Relaxed point defects in CsSbSe2 (P21/c)

Each is one defect in a periodic cell, named by the atoms that it adds and removes. Nearby atoms may have rearranged, and its site needn't be the most stable one. Unless it was free, the lattice is the bulk crystal's, which may come from another functional.

Sn in place of one Sb atom (Cs12Sb11Se24Sn, charge -1), relaxed in r2SCAN:
48
Lattice="0 -10.2878 0 -9.5257 0 7.1841 -4.4437 0 -14.7172" pbc="T T T"
Se -6.349 -4.398 -12.526
Sb -5.745 -6.832 -12.085
Se -7.815 -7.664 -10.795
Sb -4.748 -3.431 -10.035
Cs -10.799 -9.66 -9.607
Se -4.154 -5.863 -9.585
Cs -2.99 -9.575 -9.517
Cs -8.4 -4.497 -8.97
Se -7.213 -0.755 -8.937
Sb -6.66 -8.617 -8.399
Se -11.405 -2.555 -7.814
Se -3.466 -2.492 -7.751
Se -8.77 -7.778 -7.19
Sb -13.478 -1.709 -6.517
Sb -5.617 -1.827 -6.443
Se -12.881 -9.563 -6.081
Se -5.28 -9.645 -5.89
Cs -11.592 -5.803 -5.909
Cs -3.828 -5.769 -5.808
Cs -9.215 -0.68 -5.368
Se -8.001 -4.369 -5.166
Sn -7.374 -6.955 -4.841
Se -12.229 -2.578 -4.19
Se -4.444 -2.586 -4.076
Se -9.57 -7.752 -3.479
Se -1.712 -7.707 -3.365
Sb -6.528 -3.574 -2.836
Se -5.698 -5.891 -2.277
Cs -4.738 -9.607 -2.137
Cs -10.105 -4.509 -1.741
Cs -2.301 -4.465 -1.582
Se -8.944 -0.741 -1.543
Se -1.081 -0.736 -1.479
Sb -8.41 -8.558 -1.22
Sb -0.478 -8.592 -1.033
Se -5.208 -2.49 -0.39
Se -10.439 -7.722 0.186
Se -2.528 -7.726 0.295
Sb -7.266 -1.672 0.894
Se -6.698 -9.545 1.421
Cs -5.52 -5.785 1.449
Cs -10.948 -0.673 1.932
Se -9.736 -4.425 2.061
Cs -3.166 -0.649 2.055
Sb -9.167 -6.867 2.502
Se -6.091 -2.665 3.276
Sb -8.178 -3.462 4.556
Se -7.62 -5.9 5.036

Sn in place of one Sb atom (Cs12Sb11Se24Sn, charge +1), loosely relaxed in r2SCAN:
48
Lattice="0 -10.2878 0 -9.5257 0 7.1841 -4.4437 0 -14.7172" pbc="T T T"
Se -6.458 -4.424 -12.533
Sb -5.827 -6.838 -12.038
Se -7.82 -7.758 -10.658
Sb -4.861 -3.383 -10.095
Cs -10.857 -9.565 -9.588
Se -4.336 -5.834 -9.604
Cs -2.87 -9.72 -9.48
Cs -8.422 -4.478 -9.023
Se -7.212 -0.629 -8.772
Sb -6.351 -8.549 -8.408
Se -11.379 -2.509 -7.865
Se -3.672 -2.544 -7.724
Se -8.287 -7.607 -6.915
Sb -13.481 -1.721 -6.555
Sb -5.696 -1.576 -6.419
Se -12.932 -9.581 -6.043
Se -4.837 -9.505 -5.984
Cs -11.804 -5.792 -5.994
Cs -3.73 -5.799 -5.917
Cs -9.387 -0.508 -5.379
Se -8.28 -4.043 -5.296
Sn -7.893 -6.407 -4.619
Se -12.272 -2.645 -4.208
Se -4.457 -2.6 -4.04
Se -9.714 -7.598 -3.377
Se -1.752 -7.678 -3.322
Se -5.959 -6.055 -2.943
Sb -6.532 -3.423 -2.829
Cs -4.635 -9.724 -2.148
Se -8.783 -0.768 -1.73
Cs -2.216 -4.485 -1.566
Cs -10.25 -4.425 -1.644
Se -1.056 -0.706 -1.476
Sb -8.245 -8.662 -1.061
Sb -0.54 -8.554 -0.97
Se -5.304 -2.852 -0.415
Se -10.344 -7.895 0.251
Se -2.644 -7.775 0.326
Sb -7.354 -1.857 0.857
Se -6.691 -9.692 1.201
Cs -5.539 -5.894 1.65
Se -9.647 -4.511 2.033
Cs -10.954 -0.762 1.985
Cs -3.105 -0.71 2.08
Sb -9.164 -6.952 2.563
Se -6.132 -2.531 3.21
Sb -8.164 -3.455 4.556
Se -7.514 -5.868 5.01

Sn in place of one Sb atom (Cs12Sb11Se24Sn, atomic moments summing to 0.6 μB), loosely relaxed in r2SCAN:
48
Lattice="0 -10.2878 0 -9.5257 0 7.1841 -4.4437 0 -14.7172" pbc="T T T"
Se -6.339 -4.409 -12.527
Sb -5.753 -6.843 -12.07
Se -7.828 -7.687 -10.776
Sb -4.778 -3.399 -10.055
Cs -10.795 -9.644 -9.608
Se -4.166 -5.815 -9.564
Cs -2.984 -9.577 -9.517
Cs -8.412 -4.463 -9.054
Se -7.224 -0.713 -8.875
Sb -6.624 -8.573 -8.415
Se -11.392 -2.55 -7.826
Se -3.584 -2.407 -7.7
Se -8.697 -7.703 -7.15
Sb -13.458 -1.687 -6.521
Sb -5.687 -1.666 -6.381
Se -12.848 -9.545 -6.085
Cs -11.659 -5.779 -5.935
Se -5.291 -9.465 -5.796
Cs -3.816 -5.734 -5.839
Se -7.799 -4.387 -5.358
Cs -9.28 -0.621 -5.374
Sn -7.495 -6.899 -4.786
Se -12.223 -2.575 -4.174
Se -4.451 -2.54 -4.056
Se -9.575 -7.695 -3.436
Se -1.712 -7.698 -3.346
Sb -6.526 -3.555 -2.886
Se -5.773 -5.984 -2.504
Cs -4.678 -9.666 -2.076
Cs -10.174 -4.472 -1.671
Cs -2.267 -4.476 -1.6
Se -8.939 -0.755 -1.59
Se -1.069 -0.725 -1.458
Sb -8.352 -8.607 -1.154
Sb -0.468 -8.58 -1.019
Se -5.26 -2.66 -0.43
Se -10.405 -7.765 0.195
Se -2.523 -7.719 0.316
Sb -7.3 -1.756 0.862
Se -6.698 -9.613 1.327
Cs -5.527 -5.839 1.463
Cs -10.941 -0.665 1.952
Cs -3.163 -0.685 2.038
Se -9.722 -4.446 2.063
Sb -9.155 -6.883 2.529
Se -6.105 -2.633 3.235
Sb -8.172 -3.454 4.549
Se -7.593 -5.889 5.014
